Relaxed surfaces of Sn3SeS2 (Pnma)

Miller indices refer to the conventional cell with roughly a = 11.3 Å, b = 12.1 Å, c = 4.4 Å. A slab's termination, or an adsorbate's site, needn't be the most stable one. Unless it was free, the lattice is the bulk crystal's, which may come from another functional.

A (100) slab (8 S, 4 Se and 12 Sn atoms), relaxed in r2SCAN+rVV10:
24
Lattice="4.4856 0 0 0 12.0425 0 0 0 22.9564" pbc="T T F"
Sn 1.78 0.92 7.181
Sn 1.78 5.101 7.181
Sn 1.675 9.032 7.206
Se 4.439 3.011 7.394
S 4.468 7.039 7.576
S 4.468 11.025 7.576
S 2.23 1.006 9.735
S 2.23 5.015 9.735
Se 2.176 9.032 9.871
Sn 3.938 3.011 10.082
Sn 3.999 6.963 10.134
Sn 3.999 11.101 10.134
Sn 0.486 0.941 12.822
Sn 0.486 5.08 12.822
Sn 0.548 9.032 12.875
Se 2.31 3.011 13.085
S 2.256 7.027 13.222
S 2.256 11.037 13.222
S 0.018 1.017 15.38
S 0.018 5.004 15.38
Se 0.047 9.032 15.562
Sn 2.811 3.011 15.75
Sn 2.706 6.941 15.775
Sn 2.706 11.123 15.775

A (031) slab (32 S, 16 Se and 48 Sn atoms), relaxed in r2SCAN+rVV10:
96
Lattice="11.3256 0 0 0 18.0585 0 0 0 24.6904" pbc="T T F"
Se 1.592 3.862 7.191
Se 4.071 12.891 7.191
Sn 1.358 0.465 7.313
S 3.921 0.852 7.347
Sn 1.367 6.623 7.331
S 3.945 6.886 7.262
Sn 4.305 9.494 7.313
S 1.742 9.881 7.347
Sn 4.296 15.653 7.331
S 1.718 15.915 7.262
Sn 4.285 3.472 7.358
Sn 1.378 12.501 7.358
Se 7.192 2.224 8.592
Se 9.796 11.254 8.592
S 9.675 5.206 8.704
S 7.324 8.216 8.748
S 7.313 14.235 8.704
S 9.664 17.246 8.748
Sn 9.848 2.559 8.808
Sn 9.862 8.48 8.805
Sn 7.14 11.588 8.808
Sn 7.126 17.509 8.805
Sn 7.139 5.561 8.868
Sn 9.849 14.59 8.868
Sn 1.426 3.638 9.938
Sn 4.215 6.545 9.873
Sn 4.237 12.667 9.938
Sn 1.448 15.574 9.873
Sn 4.208 0.524 9.965
S 3.992 3.85 9.996
S 1.642 6.86 9.975
Sn 1.454 9.553 9.965
S 1.671 12.88 9.996
S 4.021 15.889 9.975
Se 1.515 0.809 10.092
Se 4.147 9.838 10.092
S 9.591 2.233 11.433
Sn 6.999 2.535 11.393
Sn 9.999 5.421 11.369
Sn 7.02 8.569 11.387
S 7.397 11.262 11.433
Sn 9.989 11.564 11.393
Sn 6.989 14.451 11.369
Sn 9.968 17.599 11.387
S 7.393 5.216 11.467
S 9.595 14.245 11.467
Se 9.733 8.248 11.562
Se 7.255 17.277 11.562
Se 4.071 6.815 13.128
Se 1.592 15.844 13.128
S 3.932 0.818 13.224
S 1.731 9.847 13.224
Sn 1.327 0.612 13.321
Sn 4.326 3.499 13.298
S 1.734 3.801 13.257
Sn 1.357 6.493 13.303
Sn 4.336 9.641 13.321
Sn 1.337 12.528 13.298
S 3.929 12.83 13.257
Sn 4.305 15.523 13.303
Se 9.81 5.225 14.599
Se 7.178 14.254 14.599
S 7.334 2.183 14.694
Sn 7.117 5.509 14.725
S 7.305 8.203 14.716
S 9.655 11.213 14.694
Sn 9.871 14.539 14.725
S 9.684 17.232 14.716
Sn 9.9 2.396 14.753
Sn 9.877 8.518 14.817
Sn 7.088 11.425 14.753
Sn 7.111 17.547 14.817
Sn 4.187 0.473 15.823
Sn 1.476 9.502 15.823
Sn 1.478 3.475 15.883
Sn 4.199 6.583 15.885
S 1.662 6.846 15.942
Sn 4.185 12.504 15.883
Sn 1.463 15.613 15.885
S 4.001 15.876 15.942
S 1.65 0.828 15.987
S 4.012 9.857 15.987
Se 4.133 3.809 16.098
Se 1.529 12.839 16.098
Sn 7.041 2.562 17.332
S 7.405 5.182 17.343
Sn 9.947 11.591 17.332
S 9.584 14.211 17.343
Sn 9.968 5.569 17.378
S 9.607 8.177 17.428
Sn 7.029 8.439 17.36
Sn 7.021 14.598 17.378
S 7.381 17.206 17.428
Sn 9.959 17.469 17.36
Se 9.733 2.172 17.5
Se 7.255 11.201 17.5
